Relaxed surfaces of NpNi2BN (Cmcm)

Miller indices refer to the conventional cell with roughly a = 3.5 Å, b = 18.5 Å, c = 3.5 Å. A slab's termination, or an adsorbate's site, needn't be the most stable one. Unless it was free, the lattice is the bulk crystal's, which may come from another functional.

A (010) slab (2 B, 2 N, 4 Ni and 2 Np atoms, net moment 7.8 μB), relaxed in RPBE:
10
Lattice="3.5277 0 0 0 3.5408 0 0 0 22.4785" pbc="T T F"
N 0 0.885 7.636
Np 1.764 2.656 7.916
B 0 0.885 9.135
Ni 1.764 0.885 10.299
Ni 0 2.656 10.305
Ni 0 0.885 12.173
Ni 1.764 2.656 12.18
B 0 2.656 13.343
Np 1.764 0.885 14.562
N 0 2.656 14.843

A (010) slab with C added as an adsorbate (4 B, 1 C, 4 N, 8 Ni and 4 Np atoms, net moment 13.9 μB), relaxed in RPBE with the first 10 atoms held:
21
Lattice="3.5277 3.5408 0 -3.5277 3.5408 0 0 0 22.4785" pbc="T T F"
N 0 0.885 6.386
N 0 4.426 6.386
Np -1.764 2.656 6.666
Np 1.764 2.656 6.666
B 0 0.885 7.885
B 0 4.426 7.885
Ni -1.764 4.426 9.049
Ni 1.764 4.426 9.049
Ni 0 2.656 9.055
Ni 0 6.196 9.055
Ni 0 0.895 10.95
Ni -1.749 2.656 10.914
Ni 1.749 2.656 10.914
Ni 0 4.422 10.896
B 0 6.184 11.98
B 0 2.697 12.079
Np -1.821 4.424 13.402
Np 1.821 4.424 13.402
N 0 6.037 13.492
N 0 2.752 13.555
C 0 6.88 14.584

A (010) slab with CH3 added as an adsorbate (4 B, 1 C, 3 H, 4 N, 8 Ni and 4 Np atoms, net moment 14.7 μB), relaxed in RPBE with the first 10 atoms held:
24
Lattice="3.5277 3.5408 0 -3.5277 3.5408 0 0 0 22.4785" pbc="T T F"
N 0 0.885 6.386
N 0 4.426 6.386
Np -1.764 2.656 6.666
Np 1.764 2.656 6.666
B 0 0.885 7.885
B 0 4.426 7.885
Ni -1.764 4.426 9.049
Ni 1.764 4.426 9.049
Ni 0 2.656 9.055
Ni 0 6.196 9.055
Ni 0.001 0.885 10.914
Ni -1.764 2.657 10.915
Ni 1.764 2.655 10.922
Ni -0.001 4.426 10.914
B -0.003 2.655 12.059
B 0.003 6.196 12.059
Np 1.764 4.425 13.317
N -0.015 2.656 13.54
Np -1.764 4.429 13.5
N 0.015 6.197 13.54
C -1.764 4.511 15.951
H 1.764 2.011 16.317
H -2.658 4.002 16.349
H -0.87 4.002 16.349
